Relaxed structures from a DFT study of these cases:
- WF6 adsorbed on a full inhibitor layer of aniline (bound by aniline → C6H6N* + ½ H2; 4.5 per nm²) on bare TiN(100)
- the reaction WF6 → WF5* + F* at a full inhibitor layer of aniline (bound by aniline → C6H6N* + ½ H2; 4.5 per nm²) on bare TiN(100)
- the reaction [C6H6N]* + WF6 → F* + [C6H6N]WF5 at a full inhibitor layer of aniline (bound by aniline → C6H6N* + ½ H2; 4.5 per nm²) on bare TiN(100)
- WF6 adsorbed on a full inhibitor layer of aniline (bound by aniline → C6H6N* + ½ H2; 4.5 per nm²), less one molecule per cell, on bare TiN(100)
- the reaction WF6 → WF5* + F* at a full inhibitor layer of aniline (bound by aniline → C6H6N* + ½ H2; 4.5 per nm²), less one molecule per cell, on bare TiN(100)
- the reaction WF6 → WF6* (between the inhibitors) at a full inhibitor layer of aniline (bound by aniline → C6H6N* + ½ H2; 4.5 per nm²), less one molecule per cell, on bare TiN(100)
- the reaction [C6H5N]H* + WF6 → [C6H5N]WF5* + HF at a full inhibitor layer of aniline (bound by aniline → C6H6N* + ½ H2; 4.5 per nm²), less one molecule per cell, on bare TiN(100)

They can include metastable forms and reference structures, such as a clean host or a free molecule. Learned potentials proposed many of the starting structures, and made any amorphous part.

A slab (C42F6H42N87Ti80W), relaxed in r2SCAN+rVV10 with the first 80 atoms held:
258
Lattice="13.3585 0 0 0 13.3585 0 0 0 30" pbc="T T F"
N 0 0 6
N 6.679 0 6
Ti 4.676 0.668 6
Ti 11.355 0.668 6
N 2.672 1.336 6
N 9.351 1.336 6
Ti 0.668 2.004 6
Ti 7.347 2.004 6
N 5.343 2.672 6
N 12.023 2.672 6
Ti 3.34 3.34 6
Ti 10.019 3.34 6
N 1.336 4.008 6
N 8.015 4.008 6
Ti 6.011 4.676 6
Ti 12.691 4.676 6
N 4.008 5.343 6
N 10.687 5.343 6
Ti 2.004 6.011 6
Ti 8.683 6.011 6
N 0 6.679 6
N 6.679 6.679 6
Ti 4.676 7.347 6
Ti 11.355 7.347 6
N 2.672 8.015 6
N 9.351 8.015 6
Ti 0.668 8.683 6
Ti 7.347 8.683 6
N 5.343 9.351 6
N 12.023 9.351 6
Ti 3.34 10.019 6
Ti 10.019 10.019 6
N 1.336 10.687 6
N 8.015 10.687 6
Ti 6.011 11.355 6
Ti 12.691 11.355 6
N 4.008 12.023 6
N 10.687 12.023 6
Ti 2.004 12.691 6
Ti 8.683 12.691 6
Ti 0 0 8.112
Ti 6.679 0 8.112
N 4.676 0.668 8.112
N 11.355 0.668 8.112
Ti 2.672 1.336 8.112
Ti 9.351 1.336 8.112
N 0.668 2.004 8.112
N 7.347 2.004 8.112
Ti 5.343 2.672 8.112
Ti 12.023 2.672 8.112
N 3.34 3.34 8.112
N 10.019 3.34 8.112
Ti 1.336 4.008 8.112
Ti 8.015 4.008 8.112
N 6.011 4.676 8.112
N 12.691 4.676 8.112
Ti 4.008 5.343 8.112
Ti 10.687 5.343 8.112
N 2.004 6.011 8.112
N 8.683 6.011 8.112
Ti 0 6.679 8.112
Ti 6.679 6.679 8.112
N 4.676 7.347 8.112
N 11.355 7.347 8.112
Ti 2.672 8.015 8.112
Ti 9.351 8.015 8.112
N 0.668 8.683 8.112
N 7.347 8.683 8.112
Ti 5.343 9.351 8.112
Ti 12.023 9.351 8.112
N 3.34 10.019 8.112
N 10.019 10.019 8.112
Ti 1.336 10.687 8.112
Ti 8.015 10.687 8.112
N 6.011 11.355 8.112
N 12.691 11.355 8.112
Ti 4.008 12.023 8.112
Ti 10.687 12.023 8.112
N 2.004 12.691 8.112
N 8.683 12.691 8.112
N 13.354 0.009 10.248
Ti 4.689 0.657 10.218
N 2.674 1.332 10.241
N 9.351 1.337 10.249
Ti 0.669 2.027 10.22
Ti 7.368 2.001 10.243
N 5.344 2.678 10.24
Ti 3.314 3.35 10.217
Ti 9.999 3.349 10.225
Ti 6.059 4.69 10.227
Ti 12.726 4.682 10.221
N 4.01 5.344 10.248
N 10.685 5.344 10.245
Ti 1.961 6 10.218
Ti 8.635 5.988 10.216
Ti 4.699 7.332 10.219
Ti 11.381 7.33 10.215
N 2.678 8.006 10.237
N 9.357 8.009 10.243
Ti 0.674 8.677 10.22
Ti 7.346 8.68 10.223
N 12.016 9.349 10.236
N 5.337 9.36 10.238
Ti 3.312 10.031 10.22
Ti 9.993 10.056 10.215
N 1.339 10.679 10.243
Ti 6.056 11.373 10.228
Ti 12.721 11.351 10.212
N 4.014 12.02 10.242
Ti 1.986 12.681 10.218
Ti 8.664 12.685 10.249
N 6.678 0.009 10.259
Ti 11.329 0.638 10.349
N 12.018 2.672 10.277
N 1.339 4.008 10.25
N 8.016 4 10.256
N 6.676 6.688 10.255
N 13.357 6.683 10.254
N 8.016 10.683 10.251
N 10.69 12.021 10.274
Ti 5.354 2.668 12.215
Ti 4.01 5.354 12.241
Ti 10.662 5.356 12.232
Ti 2.663 8.02 12.224
Ti 9.346 8.019 12.222
Ti 5.343 9.349 12.221
Ti 12.037 9.324 12.218
N 12.715 11.334 12.248
Ti 3.977 12.028 12.236
N 4.642 0.672 12.309
Ti 2.666 1.359 12.274
Ti 9.307 1.359 12.322
N 0.686 2.007 12.291
Ti 12.077 2.733 12.348
N 3.376 3.345 12.317
N 10.026 3.377 12.271
N 6.007 4.685 12.332
N 12.688 4.682 12.341
N 2.024 6.016 12.328
N 8.685 6.015 12.334
N 11.324 7.345 12.321
N 4.643 7.352 12.322
N 0.672 8.672 12.321
N 7.351 8.689 12.314
N 3.347 10.013 12.348
N 10.035 9.976 12.309
N 6 11.356 12.332
N 2.01 12.693 12.331
N 8.656 12.681 12.301
Ti 0.073 13.32 12.308
N 11.337 0.659 12.409
N 7.331 2.021 12.357
Ti 1.394 4.012 12.525
Ti 6.649 6.696 12.493
Ti 13.329 6.667 12.534
Ti 1.345 10.661 12.531
Ti 8.036 10.666 12.531
Ti 10.704 11.98 12.457
Ti 6.636 13.324 12.531
Ti 8.018 4.013 12.669
F 13.122 0.028 14.311
F 9.668 1.772 14.275
H 3.284 1.905 14.271
F 12.001 2.273 14.342
H 9.621 8.438 14.438
F 11.269 11.733 14.43
N 6.48 0.102 14.485
W 11.119 0.4 14.454
N 1.445 3.881 14.475
H 11.668 4.63 14.516
H 4.995 4.788 14.534
N 13.249 6.816 14.484
N 6.563 6.957 14.468
H 2.768 8.567 14.481
N 1.193 10.739 14.48
N 8.146 10.705 14.466
N 8.014 4.177 14.592
H 7.828 5.191 14.575
H 5.403 11.012 14.607
H 6.885 0.991 14.768
H 0.488 7.58 14.798
H 7.145 7.74 14.762
H 0.651 11.55 14.773
H 7.853 11.635 14.768
H 0.957 4.641 14.945
C 2.472 1.728 14.982
F 9.511 13.073 15.217
C 1.612 2.803 15.308
C 2.325 8.819 15.444
C 9.261 8.758 15.415
C 11.794 5.122 15.474
C 5.006 5.365 15.457
C 5.805 6.521 15.533
C 8.557 9.968 15.546
C 5.281 11.598 15.511
H 3.201 13.14 15.524
C 12.61 6.263 15.573
C 1.53 9.973 15.561
C 5.82 12.897 15.56
H 8.24 1.69 15.749
C 2.532 0.591 15.786
C 8.1 3.839 15.94
F 11.647 0.439 16.286
C 8.195 2.527 16.424
H 10.168 7.076 16.377
H 3.24 7.151 16.402
C 0.907 2.722 16.522
H 10.692 3.609 16.504
H 3.789 3.946 16.503
H 8.079 5.898 16.549
C 2.657 8.049 16.544
C 9.623 8 16.518
C 11.267 4.52 16.608
C 4.376 4.855 16.586
H 4.312 10.017 16.578
C 4.692 11.029 16.633
C 5.689 0.252 16.767
H 6.054 1.27 16.818
H 0.267 3.548 16.807
C 5.883 7.182 16.777
C 1.77 0.506 16.939
C 8.107 4.874 16.892
C 12.805 6.815 16.854
H 0.026 7.723 16.947
H 6.483 8.084 16.855
C 1.085 10.316 16.855
C 8.274 10.407 16.858
H 0.441 11.183 16.965
H 7.758 11.351 16.989
C 0.979 1.592 17.311
H 1.828 12.981 17.56
C 8.302 2.274 17.785
C 4.514 5.486 17.817
C 2.252 8.433 17.818
C 9.305 8.435 17.799
C 4.602 11.735 17.826
C 11.511 5.052 17.869
C 5.265 6.657 17.898
C 5.098 13.035 17.878
C 12.273 6.212 17.979
C 1.464 9.574 17.96
C 8.639 9.649 17.956
H 8.398 1.245 18.113
H 0.392 1.548 18.221
C 8.172 4.616 18.247
C 8.279 3.309 18.711
H 11.103 4.569 18.748
H 4.038 5.072 18.697
H 2.526 7.834 18.677
H 9.593 7.842 18.658
H 4.142 11.28 18.694
H 5.013 0.258 18.789
H 5.371 7.172 18.847
H 8.161 5.449 18.941
H 1.12 9.877 18.943
H 8.402 10.015 18.949
H 12.456 6.657 18.951
H 8.35 3.101 19.772

A slab (C42F6H42N87Ti80W), relaxed in r2SCAN+rVV10 with the first 80 atoms held:
258
Lattice="13.3585 0 0 0 13.3585 0 0 0 30" pbc="T T F"
N 0 0 6
N 6.679 0 6
Ti 4.676 0.668 6
Ti 11.355 0.668 6
N 2.672 1.336 6
N 9.351 1.336 6
Ti 0.668 2.004 6
Ti 7.347 2.004 6
N 5.343 2.672 6
N 12.023 2.672 6
Ti 3.34 3.34 6
Ti 10.019 3.34 6
N 1.336 4.008 6
N 8.015 4.008 6
Ti 6.011 4.676 6
Ti 12.691 4.676 6
N 4.008 5.343 6
N 10.687 5.343 6
Ti 2.004 6.011 6
Ti 8.683 6.011 6
N 0 6.679 6
N 6.679 6.679 6
Ti 4.676 7.347 6
Ti 11.355 7.347 6
N 2.672 8.015 6
N 9.351 8.015 6
Ti 0.668 8.683 6
Ti 7.347 8.683 6
N 5.343 9.351 6
N 12.023 9.351 6
Ti 3.34 10.019 6
Ti 10.019 10.019 6
N 1.336 10.687 6
N 8.015 10.687 6
Ti 6.011 11.355 6
Ti 12.691 11.355 6
N 4.008 12.023 6
N 10.687 12.023 6
Ti 2.004 12.691 6
Ti 8.683 12.691 6
Ti 0 0 8.112
Ti 6.679 0 8.112
N 4.676 0.668 8.112
N 11.355 0.668 8.112
Ti 2.672 1.336 8.112
Ti 9.351 1.336 8.112
N 0.668 2.004 8.112
N 7.347 2.004 8.112
Ti 5.343 2.672 8.112
Ti 12.023 2.672 8.112
N 3.34 3.34 8.112
N 10.019 3.34 8.112
Ti 1.336 4.008 8.112
Ti 8.015 4.008 8.112
N 6.011 4.676 8.112
N 12.691 4.676 8.112
Ti 4.008 5.343 8.112
Ti 10.687 5.343 8.112
N 2.004 6.011 8.112
N 8.683 6.011 8.112
Ti 0 6.679 8.112
Ti 6.679 6.679 8.112
N 4.676 7.347 8.112
N 11.355 7.347 8.112
Ti 2.672 8.015 8.112
Ti 9.351 8.015 8.112
N 0.668 8.683 8.112
N 7.347 8.683 8.112
Ti 5.343 9.351 8.112
Ti 12.023 9.351 8.112
N 3.34 10.019 8.112
N 10.019 10.019 8.112
Ti 1.336 10.687 8.112
Ti 8.015 10.687 8.112
N 6.011 11.355 8.112
N 12.691 11.355 8.112
Ti 4.008 12.023 8.112
Ti 10.687 12.023 8.112
N 2.004 12.691 8.112
N 8.683 12.691 8.112
Ti 4.694 0.655 10.224
N 2.675 1.331 10.246
N 9.349 1.331 10.25
Ti 0.672 2.026 10.221
Ti 7.349 2.014 10.224
N 5.336 2.679 10.235
Ti 3.311 3.349 10.222
Ti 9.987 3.341 10.231
Ti 6.06 4.687 10.228
Ti 12.728 4.681 10.223
N 4.011 5.344 10.248
Ti 1.965 6.003 10.215
Ti 8.636 5.987 10.218
Ti 4.706 7.332 10.216
Ti 11.387 7.357 10.218
N 2.672 8.008 10.24
N 9.358 8.007 10.246
Ti 0.649 8.689 10.225
Ti 7.352 8.687 10.225
N 5.34 9.358 10.235
Ti 3.316 10.029 10.218
Ti 10.022 10.039 10.221
N 1.339 10.679 10.249
N 8.023 10.682 10.247
Ti 12.713 11.325 10.222
Ti 6.053 11.368 10.22
N 4.008 12.022 10.248
N 10.689 12.018 10.25
Ti 1.972 12.684 10.22
Ti 8.653 12.685 10.233
N 6.677 0.01 10.257
N 13.357 -0.001 10.254
Ti 11.377 0.642 10.318
N 12.019 2.682 10.255
N 1.34 4.008 10.252
N 8.016 4.002 10.253
N 10.685 5.347 10.254
N 6.68 6.688 10.255
N 13.357 6.683 10.255
N 12.019 9.347 10.265
Ti 5.353 2.671 12.214
Ti 10.66 5.338 12.233
Ti 4.012 5.355 12.241
Ti 2.675 8.013 12.221
Ti 9.342 8.016 12.225
Ti 5.351 9.347 12.216
Ti 4 12.024 12.238
N 4.644 0.67 12.318
N 11.314 0.696 12.276
Ti 2.661 1.339 12.271
Ti 9.258 1.378 12.298
N 0.688 2.009 12.301
Ti 12.077 2.687 12.336
N 3.37 3.344 12.316
N 10.009 3.351 12.329
N 6.006 4.684 12.336
N 12.685 4.683 12.326
N 2.027 6.015 12.325
N 8.687 6.014 12.34
N 11.323 7.336 12.306
N 4.645 7.353 12.32
N 0.685 8.674 12.311
N 7.357 8.693 12.317
N 3.36 10.009 12.333
N 10.024 9.99 12.286
N 12.707 11.331 12.278
N 6.007 11.357 12.334
N 2.036 12.689 12.31
N 8.672 12.685 12.285
N 7.341 2.021 12.359
Ti 10.728 12.015 12.374
Ti 13.334 13.348 12.409
Ti 1.398 4.021 12.529
Ti 6.648 6.69 12.493
Ti 13.336 6.66 12.526
Ti 12.026 9.342 12.531
Ti 1.377 10.677 12.52
Ti 8.044 10.683 12.539
Ti 6.629 13.324 12.52
Ti 8.022 4.018 12.688
W 11.523 0.51 14.294
F 9.612 1.123 14.302
H 3.294 1.95 14.282
F 11.988 9.387 14.318
F 12.003 2.447 14.396
F 10.816 12.025 14.437
N 6.521 0.116 14.489
N 1.439 3.904 14.478
H 5.015 4.745 14.54
N 13.26 6.813 14.459
N 6.548 6.942 14.468
H 2.812 8.469 14.455
H 9.625 8.504 14.451
N 1.377 10.745 14.467
N 8.122 10.731 14.474
F 0.06 13.298 14.485
N 8.019 4.19 14.609
H 11.699 4.64 14.591
H 7.788 5.195 14.593
H 5.345 11.067 14.587
H 0.419 7.652 14.719
H 6.939 0.999 14.772
H 7.125 7.727 14.765
H 0.917 11.596 14.781
H 7.785 11.646 14.774
H 0.937 4.664 14.932
C 2.513 1.785 15.029
C 1.626 2.844 15.33
C 2.379 8.747 15.416
C 9.2 8.768 15.418
C 11.811 5.176 15.525
C 5.019 5.323 15.461
C 5.791 6.498 15.531
C 1.658 9.948 15.537
C 5.27 11.639 15.505
C 12.603 6.336 15.567
C 8.489 9.971 15.558
C 5.86 12.916 15.567
H 3.3 13.235 15.615
H 8.406 1.728 15.702
C 2.613 0.675 15.864
C 8.145 3.848 15.951
F 11.497 0.524 16.208
C 8.328 2.537 16.405
H 3.179 7.018 16.368
H 10.094 7.075 16.364
C 0.918 2.768 16.544
H 3.843 3.879 16.518
C 2.657 7.951 16.513
C 9.532 7.988 16.512
H 10.737 3.701 16.64
C 4.406 4.802 16.594
H 8.008 5.891 16.602
H 4.271 10.071 16.564
C 4.688 11.067 16.629
C 11.29 4.63 16.69
C 5.787 0.249 16.792
H 0.251 3.58 16.807
C 12.758 6.984 16.808
C 5.853 7.167 16.772
H 13.297 7.92 16.841
H 6.428 8.086 16.843
C 1.239 10.316 16.834
H 6.196 1.249 16.856
C 8.102 4.864 16.921
C 8.161 10.377 16.868
H 0.656 11.224 16.947
C 1.859 0.597 17.023
H 7.632 11.314 17.009
C 1.027 1.662 17.364
H 1.946 13.09 17.667
C 8.468 2.261 17.758
C 4.533 5.441 17.823
C 2.273 8.353 17.787
C 9.171 8.388 17.793
C 4.653 11.752 17.838
C 11.513 5.244 17.918
C 5.252 6.633 17.896
C 1.564 9.544 17.935
C 5.199 13.031 17.904
C 12.233 6.435 17.962
C 8.497 9.596 17.959
H 8.632 1.234 18.066
H 0.44 1.623 18.274
C 8.2 4.581 18.269
H 2.501 7.731 18.643
H 9.438 7.777 18.646
C 8.391 3.274 18.706
H 4.072 5.017 18.706
H 4.197 11.296 18.708
H 5.159 0.236 18.829
H 11.114 4.802 18.823
H 5.345 7.156 18.842
H 12.385 6.947 18.906
H 1.238 9.864 18.919
H 8.145 5.397 18.982
H 8.228 9.936 18.953
H 8.486 3.05 19.761

A slab (C42F6H42N87Ti80W, net moment 0.9 μB), relaxed in r2SCAN+rVV10 with the first 80 atoms held:
258
Lattice="13.3585 0 0 0 13.3585 0 0 0 30" pbc="T T F"
N 0 0 6
N 6.679 0 6
Ti 4.676 0.668 6
Ti 11.355 0.668 6
N 2.672 1.336 6
N 9.351 1.336 6
Ti 0.668 2.004 6
Ti 7.347 2.004 6
N 5.343 2.672 6
N 12.023 2.672 6
Ti 3.34 3.34 6
Ti 10.019 3.34 6
N 1.336 4.008 6
N 8.015 4.008 6
Ti 6.011 4.676 6
Ti 12.691 4.676 6
N 4.008 5.343 6
N 10.687 5.343 6
Ti 2.004 6.011 6
Ti 8.683 6.011 6
N 0 6.679 6
N 6.679 6.679 6
Ti 4.676 7.347 6
Ti 11.355 7.347 6
N 2.672 8.015 6
N 9.351 8.015 6
Ti 0.668 8.683 6
Ti 7.347 8.683 6
N 5.343 9.351 6
N 12.023 9.351 6
Ti 3.34 10.019 6
Ti 10.019 10.019 6
N 1.336 10.687 6
N 8.015 10.687 6
Ti 6.011 11.355 6
Ti 12.691 11.355 6
N 4.008 12.023 6
N 10.687 12.023 6
Ti 2.004 12.691 6
Ti 8.683 12.691 6
Ti 0 0 8.112
Ti 6.679 0 8.112
N 4.676 0.668 8.112
N 11.355 0.668 8.112
Ti 2.672 1.336 8.112
Ti 9.351 1.336 8.112
N 0.668 2.004 8.112
N 7.347 2.004 8.112
Ti 5.343 2.672 8.112
Ti 12.023 2.672 8.112
N 3.34 3.34 8.112
N 10.019 3.34 8.112
Ti 1.336 4.008 8.112
Ti 8.015 4.008 8.112
N 6.011 4.676 8.112
N 12.691 4.676 8.112
Ti 4.008 5.343 8.112
Ti 10.687 5.343 8.112
N 2.004 6.011 8.112
N 8.683 6.011 8.112
Ti 0 6.679 8.112
Ti 6.679 6.679 8.112
N 4.676 7.347 8.112
N 11.355 7.347 8.112
Ti 2.672 8.015 8.112
Ti 9.351 8.015 8.112
N 0.668 8.683 8.112
N 7.347 8.683 8.112
Ti 5.343 9.351 8.112
Ti 12.023 9.351 8.112
N 3.34 10.019 8.112
N 10.019 10.019 8.112
Ti 1.336 10.687 8.112
Ti 8.015 10.687 8.112
N 6.011 11.355 8.112
N 12.691 11.355 8.112
Ti 4.008 12.023 8.112
Ti 10.687 12.023 8.112
N 2.004 12.691 8.112
N 8.683 12.691 8.112
N 0.001 -0.001 10.245
Ti 4.695 0.655 10.22
N 2.675 1.332 10.245
N 9.353 1.328 10.249
Ti 0.67 2.029 10.217
Ti 7.36 2.011 10.23
N 5.34 2.679 10.237
Ti 3.312 3.349 10.22
Ti 9.991 3.338 10.228
Ti 6.061 4.688 10.228
Ti 12.724 4.677 10.226
N 4.011 5.344 10.248
Ti 1.964 6.004 10.215
Ti 8.638 5.986 10.22
Ti 4.705 7.331 10.216
Ti 11.389 7.359 10.215
N 2.671 8.009 10.239
N 9.357 8.006 10.244
Ti 0.648 8.689 10.223
Ti 7.349 8.685 10.223
N 5.339 9.358 10.235
Ti 3.315 10.029 10.218
Ti 10.02 10.039 10.219
N 1.338 10.681 10.249
N 8.021 10.681 10.246
Ti 12.71 11.324 10.219
Ti 6.052 11.368 10.219
N 4.008 12.023 10.245
N 10.688 12.019 10.249
Ti 1.973 12.687 10.224
Ti 8.655 12.686 10.228
N 6.678 0.009 10.257
N 12.019 2.681 10.255
N 1.339 4.009 10.252
N 8.018 4.001 10.254
N 10.685 5.348 10.255
N 6.68 6.688 10.255
N 13.356 6.683 10.254
N 12.018 9.348 10.266
Ti 11.371 0.652 10.362
Ti 5.357 2.67 12.214
Ti 10.658 5.342 12.234
Ti 4.009 5.352 12.24
Ti 2.674 8.017 12.221
Ti 9.348 8.025 12.223
Ti 5.348 9.348 12.216
Ti 3.989 12.028 12.237
N 4.646 0.672 12.315
N 11.349 0.665 12.349
Ti 2.67 1.353 12.272
Ti 9.277 1.368 12.315
N 0.684 2.005 12.302
Ti 12.072 2.714 12.342
N 3.375 3.346 12.316
N 10.014 3.347 12.328
N 6.009 4.684 12.335
N 12.688 4.691 12.333
N 2.028 6.016 12.323
N 8.687 6.013 12.337
N 11.321 7.335 12.303
N 4.644 7.352 12.319
N 0.684 8.676 12.313
N 7.352 8.69 12.315
N 3.358 10.009 12.335
N 10.02 9.991 12.291
N 12.7 11.344 12.284
N 6.003 11.356 12.33
N 2.03 12.693 12.315
N 8.673 12.681 12.286
Ti 0.037 13.34 12.35
N 7.342 2.021 12.352
Ti 10.686 11.965 12.352
Ti 1.395 4.016 12.526
Ti 6.651 6.688 12.492
Ti 13.335 6.655 12.526
Ti 12.036 9.341 12.535
Ti 1.369 10.672 12.522
Ti 8.026 10.675 12.542
Ti 6.635 13.323 12.515
Ti 8.026 4.01 12.691
F 9.5 1.165 14.33
H 3.293 1.951 14.288
F 11.982 9.385 14.32
W 11.437 0.575 14.355
F 12.005 2.517 14.393
F 10.786 12.032 14.407
F 0.001 13.329 14.434
N 6.523 0.117 14.483
N 1.438 3.904 14.475
H 5.01 4.755 14.538
N 13.265 6.822 14.459
N 6.551 6.945 14.466
H 2.804 8.5 14.459
H 9.613 8.505 14.465
N 8.103 10.727 14.474
N 1.349 10.759 14.467
N 8.023 4.185 14.611
H 11.683 4.667 14.603
H 7.8 5.193 14.576
H 5.335 11.076 14.589
H 0.43 7.66 14.714
H 6.956 0.994 14.763
H 7.129 7.731 14.762
H 0.864 11.602 14.77
H 7.765 11.645 14.766
H 0.934 4.663 14.93
C 2.503 1.78 15.024
C 1.615 2.839 15.323
C 2.373 8.776 15.421
C 9.2 8.782 15.433
C 11.806 5.203 15.536
C 5.014 5.335 15.458
C 5.792 6.506 15.529
C 1.641 9.97 15.541
C 5.26 11.652 15.504
C 12.609 6.355 15.572
C 8.481 9.982 15.564
C 5.853 12.928 15.561
H 3.28 13.225 15.604
H 8.354 1.744 15.785
C 2.592 0.664 15.851
C 8.14 3.878 15.963
F 11.366 0.606 16.247
H 3.193 7.057 16.375
H 10.121 7.113 16.394
C 8.292 2.578 16.46
C 0.896 2.757 16.53
H 3.827 3.898 16.514
H 8.049 5.942 16.549
C 2.663 7.986 16.519
C 9.55 8.021 16.535
C 4.396 4.818 16.591
H 4.257 10.091 16.569
C 4.676 11.087 16.631
H 10.726 3.738 16.658
C 11.289 4.661 16.704
C 5.777 0.268 16.782
H 6.188 1.268 16.841
H 0.229 3.569 16.793
C 12.777 7.003 16.81
C 5.855 7.175 16.769
H 13.323 7.934 16.839
H 6.436 8.091 16.841
C 1.218 10.335 16.837
C 8.117 4.923 16.902
C 8.158 10.402 16.871
H 0.624 11.235 16.948
C 1.827 0.58 17.003
H 7.622 11.335 17.004
C 0.996 1.646 17.344
H 1.911 13.071 17.643
C 8.417 2.342 17.822
C 4.524 5.457 17.819
C 2.279 8.388 17.793
C 9.196 8.436 17.814
C 4.64 11.778 17.836
C 11.525 5.274 17.931
C 5.25 6.645 17.892
C 1.556 9.571 17.939
C 5.187 13.057 17.896
C 12.255 6.459 17.969
C 8.51 9.637 17.97
H 8.553 1.322 18.163
H 0.404 1.603 18.251
C 8.202 4.682 18.259
C 8.359 3.386 18.737
H 4.058 5.037 18.702
H 2.517 7.771 18.651
H 9.479 7.84 18.673
H 4.183 11.326 18.707
H 5.145 0.267 18.818
H 11.128 4.836 18.838
H 5.344 7.168 18.838
H 8.163 5.522 18.944
H 12.417 6.972 18.911
H 1.229 9.889 18.923
H 8.244 9.988 18.961
H 8.443 3.193 19.8
